Relaxed structures: Fm-3m Pt(110) on Pbcn W2C(111)

9 cells of Pt(110) on 2 of W2C(111), with [1-11] along [10-1]; the film is strained by +3.7% and −4.1% in the plane and +0.7% along its normal. The learned potential PET-MAD placed the film on the substrate, for up to three pairs of terminations. DFT then relaxed up to 6 Å on each side of the interface, with the rest of the substrate held and the rest of the film rigid, and the same atoms of each slab alone.

The interface (C32Pt81W64), relaxed in r2SCAN+rVV10:
177
Lattice="7.0081 0 0 0.6912 13.9885 0 0 0 38.4" pbc="T T F"
C 1.949 1.044 7.47
W 1.748 3.14 7.541
C 5.799 8.038 7.47
W 5.598 10.134 7.541
C 0.426 4.691 7.617
C 4.276 11.685 7.617
W 4.013 1.179 7.743
W 0.855 8.173 7.743
W 6.96 0.94 8.126
W 3.801 7.934 8.126
C 5.487 2.454 8.291
C 3.947 5.856 8.276
W 6.036 6.046 8.272
C 2.328 9.448 8.291
C 0.789 12.85 8.276
W 2.877 13.04 8.272
W 1.878 5.849 8.632
W 5.728 12.843 8.632
W 4.026 3.86 8.864
W 0.867 10.854 8.864
W 6.877 3.543 9.378
W 3.718 10.537 9.378
W 2.16 1.665 9.688
W 6.01 8.659 9.688
W 5.043 1.383 10.244
W 1.884 8.377 10.244
W 4.084 6.45 10.472
W 0.925 13.444 10.472
C 3.601 2.844 10.679
C 2.002 6.293 10.676
C 7.45 9.838 10.679
C 5.851 13.287 10.676
W 6.914 6.162 10.879
W 3.756 13.156 10.879
W 2.175 4.263 11.243
W 6.024 11.257 11.243
C 7.094 4.136 11.437
C 3.936 11.13 11.437
C 1.661 0.636 11.473
C 5.511 7.63 11.473
W 5.009 4.026 11.678
W 1.851 11.02 11.678
W 0.198 2.099 11.925
W 4.048 9.093 11.925
W 3.115 1.777 12.464
W 6.965 8.771 12.464
W 2.117 6.916 12.701
W 5.967 13.91 12.701
W 5.034 6.61 13.25
W 1.862 13.592 13.244
W 7.232 4.7 13.456
W 4.066 11.695 13.458
C 6.731 1.054 13.691
C 5.149 4.552 13.693
C 3.57 8.052 13.705
C 1.983 11.535 13.709
W 3.057 4.414 13.926
W 6.9 11.412 13.938
W 5.313 2.522 14.216
W 2.162 9.517 14.262
C 3.221 2.388 14.474
C 1.649 5.89 14.481
C 7.087 9.392 14.51
C 5.474 12.896 14.472
W 1.124 2.233 14.736
W 4.998 9.216 14.736
W 3.318 0.329 14.984
W 7.199 7.321 14.978
W 6.246 0.028 15.447
W 3.126 6.993 15.481
W 5.282 5.158 15.698
W 2.124 12.139 15.724
W 1.195 4.812 16.239
W 5 11.852 16.245
W 3.391 2.99 16.478
W 7.234 9.997 16.534
C 6.745 6.267 16.739
C 1.32 2.78 16.789
C 5.147 9.809 16.781
C 3.574 13.278 16.809
W 6.21 2.701 16.894
W 3.053 9.644 17.002
W 1.377 0.71 17.124
W 5.272 7.731 17.154
C 6.335 0.713 17.587
C 4.786 4.101 17.579
C 1.612 11.091 17.648
W 4.273 0.608 17.669
W 1.205 7.39 17.703
C 3.269 7.643 17.671
W 7.144 12.631 17.933
W 3.338 5.56 18.025
W 6.227 5.246 18.478
W 3.015 12.257 18.558
W 5.262 10.684 18.722
W 1.304 3.431 18.796
Pt 1.266 9.537 19.129
Pt 3.951 3.061 19.203
Pt 6.479 1.669 19.464
Pt 3.901 8.643 19.523
Pt 2.26 0.847 19.705
Pt 6.381 7.608 19.692
Pt 1.528 5.804 19.926
Pt 5.168 13.191 19.879
Pt 7.289 11.68 20.262
Pt 4.385 5.871 20.526
Pt 6.552 4.224 20.851
Pt 2.71 12.424 21.174
Pt 2.139 3.174 21.26
Pt 4.782 10.706 21.257
Pt 4.501 1.552 21.37
Pt 2.308 7.8 21.419
Pt 6.786 0.009 21.473
Pt 7.116 9.32 21.55
Pt 6.9 6.718 22.346
Pt 4.576 3.929 22.634
Pt 4.745 8.388 22.571
Pt 2.142 0.801 22.667
Pt 6.866 2.344 22.725
Pt 2.326 5.444 22.653
Pt 2.568 10.119 22.694
Pt 5.061 13.141 22.689
Pt 7.352 11.639 22.877
Pt 7.019 4.66 24.044
Pt 4.797 6.188 24.043
Pt 4.533 1.534 24.09
Pt 2.273 3.132 24.071
Pt 2.524 7.736 24.105
Pt 7.235 9.219 24.147
Pt 4.987 10.807 24.072
Pt 2.791 12.433 24.075
Pt 7.528 13.982 24.16
Pt 2.233 0.747 25.503
Pt 6.982 2.302 25.503
Pt 4.723 3.856 25.503
Pt 2.464 5.41 25.503
Pt 7.213 6.965 25.503
Pt 4.954 8.519 25.503
Pt 2.694 10.073 25.503
Pt 7.443 11.627 25.503
Pt 5.184 13.181 25.503
Pt 4.611 1.524 26.873
Pt 2.352 3.078 26.873
Pt 7.101 4.633 26.873
Pt 4.841 6.187 26.873
Pt 2.582 7.741 26.873
Pt 7.331 9.295 26.873
Pt 5.072 10.85 26.873
Pt 2.812 12.404 26.873
Pt 7.561 13.958 26.873
Pt 2.242 0.748 28.27
Pt 6.991 2.302 28.27
Pt 4.732 3.856 28.27
Pt 2.473 5.41 28.27
Pt 7.222 6.965 28.27
Pt 4.962 8.519 28.27
Pt 2.703 10.073 28.27
Pt 7.452 11.627 28.27
Pt 5.193 13.182 28.27
Pt 4.62 1.527 29.755
Pt 2.361 3.081 29.755
Pt 7.11 4.636 29.755
Pt 4.851 6.19 29.755
Pt 2.591 7.744 29.755
Pt 7.34 9.299 29.755
Pt 5.081 10.853 29.755
Pt 2.822 12.407 29.755
Pt 7.57 13.961 29.755
Pt 2.247 0.749 30.965
Pt 6.996 2.304 30.965
Pt 4.737 3.858 30.965
Pt 2.477 5.412 30.965
Pt 7.226 6.967 30.965
Pt 4.967 8.521 30.965
Pt 2.708 10.075 30.965
Pt 7.457 11.629 30.965
Pt 5.197 13.184 30.965

The strained slab of Fm-3m Pt(110) alone (Pt81), relaxed in r2SCAN+rVV10:
81
Lattice="7.0081 0 0 0.6912 13.9885 0 0 0 24" pbc="T T F"
Pt 2.504 0.699 6.578
Pt 0.245 2.253 6.578
Pt 4.993 3.808 6.578
Pt 2.734 5.362 6.578
Pt 0.475 6.916 6.578
Pt 5.223 8.47 6.578
Pt 2.964 10.024 6.578
Pt 0.705 11.579 6.578
Pt 5.454 13.133 6.578
Pt 4.783 1.483 7.762
Pt 2.524 3.037 7.763
Pt 0.265 4.592 7.763
Pt 5.014 6.146 7.763
Pt 2.754 7.7 7.763
Pt 0.495 9.254 7.763
Pt 5.244 10.809 7.763
Pt 2.985 12.363 7.763
Pt 0.726 13.917 7.763
Pt 2.206 0.712 9.252
Pt 6.955 2.267 9.252
Pt 4.696 3.821 9.252
Pt 2.437 5.375 9.252
Pt 7.186 6.929 9.252
Pt 4.926 8.483 9.252
Pt 2.667 10.038 9.252
Pt 7.416 11.592 9.252
Pt 5.156 13.146 9.252
Pt 4.46 1.493 10.608
Pt 2.201 3.047 10.608
Pt 6.95 4.602 10.608
Pt 4.691 6.156 10.608
Pt 2.431 7.71 10.608
Pt 7.18 9.264 10.608
Pt 4.921 10.819 10.608
Pt 2.661 12.373 10.608
Pt 7.41 13.927 10.608
Pt 2.03 0.711 12.005
Pt 6.779 2.265 12.005
Pt 4.519 3.82 12.005
Pt 2.26 5.374 12.005
Pt 7.009 6.928 12.005
Pt 4.75 8.483 12.005
Pt 2.491 10.037 12.005
Pt 7.239 11.591 12.005
Pt 4.98 13.145 12.005
Pt 4.407 1.488 13.375
Pt 2.148 3.042 13.375
Pt 6.897 4.596 13.375
Pt 4.637 6.151 13.375
Pt 2.378 7.705 13.375
Pt 7.127 9.259 13.375
Pt 4.868 10.813 13.375
Pt 2.609 12.368 13.375
Pt 7.358 13.922 13.375
Pt 2.038 0.712 14.771
Pt 6.787 2.266 14.771
Pt 4.528 3.82 14.771
Pt 2.269 5.374 14.771
Pt 7.018 6.929 14.771
Pt 4.758 8.483 14.771
Pt 2.499 10.037 14.771
Pt 7.248 11.591 14.771
Pt 4.989 13.146 14.771
Pt 4.416 1.491 16.256
Pt 2.157 3.045 16.256
Pt 6.906 4.6 16.256
Pt 4.647 6.154 16.256
Pt 2.387 7.708 16.256
Pt 7.136 9.262 16.256
Pt 4.877 10.817 16.256
Pt 2.618 12.371 16.256
Pt 7.367 13.925 16.256
Pt 2.043 0.713 17.466
Pt 6.792 2.268 17.466
Pt 4.533 3.822 17.466
Pt 2.273 5.376 17.466
Pt 7.022 6.93 17.466
Pt 4.763 8.485 17.466
Pt 2.504 10.039 17.466
Pt 7.253 11.593 17.466
Pt 4.994 13.148 17.466

The interface (C32Pt81W64), relaxed in r2SCAN+rVV10:
177
Lattice="7.0081 0 0 0.6912 13.9885 0 0 0 38.4" pbc="T T F"
W 2.164 1.686 7.317
W 6.013 8.68 7.317
W 4.957 1.338 7.828
C 2.015 6.231 7.847
W 1.798 8.332 7.828
C 5.865 13.226 7.847
C 3.628 2.968 7.864
C 7.478 9.962 7.864
W 4.041 6.448 8.048
W 0.882 13.442 8.048
W 7.004 6.199 8.423
W 3.845 13.193 8.423
W 2.134 4.277 8.618
W 5.984 11.271 8.618
C 7.048 4.157 8.651
C 3.889 11.151 8.651
C 1.646 0.659 8.922
C 5.495 7.653 8.922
W 4.998 4.066 8.991
W 1.84 11.061 8.991
W 0.145 2.177 9.211
W 3.995 9.171 9.211
W 3.134 1.812 9.872
W 6.984 8.806 9.872
W 2.156 6.933 10.067
W 6.006 13.927 10.067
W 5.036 6.616 10.645
W 1.878 13.61 10.645
W 0.239 4.709 10.854
W 4.089 11.703 10.854
C 6.756 1.104 11.057
C 5.158 4.551 11.05
C 3.598 8.099 11.057
C 2 11.545 11.05
W 3.066 4.438 11.261
W 6.916 11.433 11.261
W 5.336 2.534 11.623
W 2.177 9.528 11.623
C 3.243 2.419 11.875
C 1.658 5.897 11.854
C 7.092 9.413 11.875
C 5.508 12.892 11.854
W 1.146 2.286 12.067
W 4.996 9.28 12.067
W 3.36 0.355 12.326
W 7.21 7.349 12.326
W 6.273 0.038 12.858
W 3.115 7.032 12.858
W 5.276 5.177 13.095
W 2.117 12.171 13.095
W 1.176 4.87 13.608
W 5.023 11.85 13.609
W 3.426 2.975 13.879
W 7.25 9.947 13.883
C 1.322 2.817 14.085
C 6.743 6.312 14.089
C 5.152 9.791 14.098
C 3.578 13.296 14.078
W 6.235 2.677 14.302
W 3.064 9.662 14.314
W 1.48 0.795 14.595
W 5.339 7.784 14.646
C 6.41 0.648 14.862
C 4.853 4.122 14.944
C 3.265 7.643 14.898
C 1.651 11.123 14.917
W 4.317 0.524 15.049
W 1.174 7.51 15.078
W 3.402 5.574 15.375
W 7.197 12.572 15.36
W 3.118 12.294 15.849
W 6.338 5.285 15.872
W 1.481 3.498 16.051
W 5.254 10.461 16.089
W 1.201 10.101 16.723
W 4.413 3.103 16.785
W 6.519 1.186 16.868
W 3.405 8.198 16.907
C 4.486 1.065 17.137
C 6.728 11.566 17.145
W 2.425 0.961 17.2
C 2.943 4.517 17.198
C 1.351 8.078 17.197
W 6.299 7.934 17.338
W 5.202 13.023 17.549
W 1.516 6.038 17.574
C 0.915 2.316 17.798
C 6.474 5.953 18.043
C 4.716 9.342 17.963
W 4.399 5.791 18.066
W 1.114 12.884 18.055
C 3.183 13.044 18.08
W 6.638 3.878 18.296
W 3.273 10.923 18.301
W 6.127 10.499 18.806
W 2.345 3.238 18.893
Pt 0.261 1.436 19.601
Pt 5.001 8.01 19.736
Pt 2.897 0.398 19.834
Pt 4.762 3.572 19.918
Pt 7.299 6.657 19.897
Pt 2.706 5.521 20.028
Pt 6.035 12.931 20.029
Pt 1.193 11.325 20.153
Pt 3.115 9.658 20.397
Pt 0.366 4.085 20.951
Pt 5.112 1.246 21.345
Pt 0.711 8.859 21.327
Pt 2.681 2.705 21.403
Pt 5.15 5.853 21.394
Pt 5.614 10.499 21.369
Pt 3.513 12.147 21.437
Pt 1.208 13.643 21.513
Pt 2.971 7.446 21.695
Pt 0.629 6.491 22.689
Pt 2.837 0.437 22.812
Pt 0.45 1.996 22.76
Pt 5.206 3.536 22.769
Pt 2.904 5.015 22.823
Pt 5.493 8.173 22.764
Pt 5.841 12.872 22.831
Pt 1.041 11.247 22.861
Pt 3.299 9.779 23.008
Pt 5.249 1.212 24.208
Pt 2.957 2.73 24.219
Pt 0.686 4.262 24.167
Pt 5.485 5.836 24.204
Pt 0.946 8.887 24.182
Pt 5.757 10.499 24.212
Pt 3.522 12.105 24.244
Pt 1.232 13.632 24.236
Pt 3.231 7.367 24.301
Pt 2.981 0.396 25.633
Pt 0.722 1.951 25.633
Pt 5.471 3.505 25.633
Pt 3.212 5.059 25.633
Pt 0.953 6.613 25.633
Pt 5.702 8.168 25.633
Pt 3.442 9.722 25.633
Pt 1.183 11.276 25.633
Pt 5.932 12.831 25.633
Pt 5.359 1.173 27.003
Pt 3.099 2.727 27.003
Pt 0.84 4.281 27.003
Pt 5.589 5.836 27.003
Pt 3.33 7.39 27.003
Pt 1.071 8.944 27.003
Pt 5.819 10.498 27.003
Pt 3.56 12.053 27.003
Pt 1.301 13.607 27.003
Pt 2.99 0.397 28.399
Pt 0.731 1.951 28.399
Pt 5.48 3.505 28.399
Pt 3.221 5.059 28.399
Pt 0.961 6.614 28.399
Pt 5.71 8.168 28.399
Pt 3.451 9.722 28.399
Pt 1.192 11.276 28.399
Pt 5.941 12.831 28.399
Pt 5.368 1.176 29.884
Pt 3.109 2.73 29.884
Pt 0.85 4.285 29.884
Pt 5.598 5.839 29.884
Pt 3.339 7.393 29.884
Pt 1.08 8.947 29.884
Pt 5.829 10.502 29.884
Pt 3.57 12.056 29.884
Pt 1.31 13.61 29.884
Pt 2.995 0.398 31.094
Pt 0.735 1.953 31.094
Pt 5.484 3.507 31.094
Pt 3.225 5.061 31.094
Pt 0.966 6.615 31.094
Pt 5.715 8.17 31.094
Pt 3.456 9.724 31.094
Pt 1.196 11.278 31.094
Pt 5.945 12.832 31.094

The interface (C32Pt81W64), relaxed in r2SCAN+rVV10:
177
Lattice="7.0081 0 0 0.6912 13.9885 0 0 0 38.4" pbc="T T F"
W 6.902 3.112 7.309
W 3.744 10.106 7.309
W 2.059 1.799 7.593
W 5.909 8.794 7.593
W 5.034 1.453 8.1
W 1.875 8.447 8.1
C 3.585 2.937 8.238
C 1.994 6.335 8.176
C 7.435 9.931 8.238
C 5.844 13.329 8.176
W 4.034 6.47 8.39
W 0.875 13.464 8.39
W 6.995 6.253 8.726
W 3.836 13.247 8.726
W 2.186 4.358 8.906
W 6.035 11.352 8.906
C 7.049 4.203 9.054
C 3.89 11.197 9.054
C 1.667 0.682 9.216
C 5.517 7.676 9.216
W 4.931 4.109 9.32
W 1.772 11.103 9.32
W 0.198 2.153 9.69
W 4.048 9.147 9.69
W 3.128 1.814 10.211
W 6.977 8.808 10.211
W 2.136 6.945 10.408
W 5.986 13.939 10.408
W 5.05 6.62 10.972
W 1.891 13.614 10.972
W 0.244 4.713 11.15
W 4.094 11.707 11.15
C 5.164 4.555 11.393
C 2.005 11.55 11.393
C 6.742 1.069 11.451
C 3.584 8.063 11.451
W 3.068 4.44 11.604
W 6.918 11.434 11.604
W 5.335 2.544 11.965
W 2.176 9.538 11.965
C 3.246 2.414 12.211
C 1.651 5.894 12.184
C 7.096 9.408 12.211
C 5.501 12.888 12.184
W 1.158 2.277 12.427
W 5.008 9.271 12.427
W 3.351 0.344 12.671
W 7.2 7.338 12.671
W 6.273 0.038 13.202
W 3.115 7.032 13.202
W 5.286 5.149 13.449
W 2.137 12.153 13.442
W 5.035 11.842 13.943
W 1.179 4.847 13.95
W 3.413 2.964 14.231
W 7.273 9.953 14.215
C 6.734 6.281 14.437
C 3.592 13.28 14.438
C 1.335 2.807 14.487
C 5.186 9.798 14.46
W 6.256 2.694 14.709
W 3.091 9.673 14.674
W 1.495 0.775 14.974
W 5.332 7.768 14.98
C 6.42 0.649 15.221
C 3.247 7.639 15.211
C 1.695 11.12 15.245
C 4.828 4.136 15.25
W 4.341 0.521 15.371
W 1.16 7.51 15.379
W 3.37 5.576 15.685
W 7.239 12.556 15.652
W 6.263 5.299 16.246
W 3.158 12.261 16.22
W 1.477 3.415 16.549
W 5.373 10.409 16.471
W 4.361 3.17 17.077
W 1.23 10.108 17.063
W 6.562 1.189 17.211
W 3.345 8.176 17.219
C 4.41 1.086 17.397
C 2.906 4.573 17.523
C 1.288 8.062 17.483
C 6.787 11.542 17.463
W 2.342 0.894 17.644
W 6.244 7.963 17.574
W 1.403 5.997 17.805
W 5.367 13.012 17.852
C 4.818 9.341 18.216
C 0.941 2.399 18.319
C 6.316 5.918 18.316
C 3.265 12.924 18.276
W 4.218 5.857 18.521
W 1.185 12.591 18.538
W 3.564 10.859 18.723
W 6.518 3.772 18.793
Pt 4.819 1.488 19.345
Pt 0.679 1.054 19.834
Pt 4.008 8.395 19.883
Pt 1.342 10.146 19.877
Pt 6.414 6.967 20.105
Pt 6.132 11.686 20.076
Pt 3.943 3.842 20.161
Pt 1.709 5.396 20.204
Pt 3.946 13.355 20.196
Pt 6.223 4.546 21.338
Pt 1.584 12.508 21.253
Pt 1.385 3.082 21.445
Pt 3.942 6.214 21.413
Pt 1.659 7.841 21.362
Pt 6.265 9.3 21.429
Pt 3.861 10.795 21.374
Pt 5.712 0.064 21.478
Pt 3.518 1.567 21.643
Pt 1.058 0.754 22.761
Pt 5.87 2.366 22.82
Pt 6.134 6.984 22.825
Pt 3.841 8.523 22.81
Pt 1.53 10.129 22.765
Pt 6.247 11.646 22.84
Pt 3.616 3.912 22.893
Pt 1.34 5.448 22.879
Pt 3.972 13.15 22.884
Pt 5.591 0.021 24.236
Pt 1.062 3.094 24.232
Pt 5.843 4.681 24.22
Pt 3.575 6.242 24.227
Pt 1.316 7.802 24.215
Pt 6.056 9.328 24.235
Pt 3.768 10.847 24.22
Pt 1.518 12.434 24.194
Pt 3.298 1.545 24.286
Pt 0.844 0.788 25.639
Pt 5.592 2.342 25.639
Pt 3.333 3.897 25.639
Pt 1.074 5.451 25.639
Pt 5.823 7.005 25.639
Pt 3.564 8.559 25.639
Pt 1.304 10.114 25.639
Pt 6.053 11.668 25.639
Pt 3.794 13.222 25.639
Pt 5.48 0.01 27.009
Pt 3.221 1.565 27.009
Pt 0.962 3.119 27.009
Pt 5.71 4.673 27.009
Pt 3.451 6.228 27.009
Pt 1.192 7.782 27.009
Pt 5.941 9.336 27.009
Pt 3.682 10.89 27.009
Pt 1.422 12.445 27.009
Pt 0.852 0.788 28.406
Pt 5.601 2.343 28.406
Pt 3.342 3.897 28.406
Pt 1.083 5.451 28.406
Pt 5.832 7.005 28.406
Pt 3.572 8.56 28.406
Pt 1.313 10.114 28.406
Pt 6.062 11.668 28.406
Pt 3.803 13.223 28.406
Pt 5.489 0.014 29.89
Pt 3.23 1.568 29.89
Pt 0.971 3.122 29.89
Pt 5.72 4.676 29.89
Pt 3.461 6.231 29.89
Pt 1.201 7.785 29.89
Pt 5.95 9.339 29.89
Pt 3.691 10.894 29.89
Pt 1.432 12.448 29.89
Pt 0.857 0.79 31.101
Pt 5.606 2.344 31.101
Pt 3.346 3.899 31.101
Pt 1.087 5.453 31.101
Pt 5.836 7.007 31.101
Pt 3.577 8.562 31.101
Pt 1.318 10.116 31.101
Pt 6.066 11.67 31.101
Pt 3.807 13.224 31.101
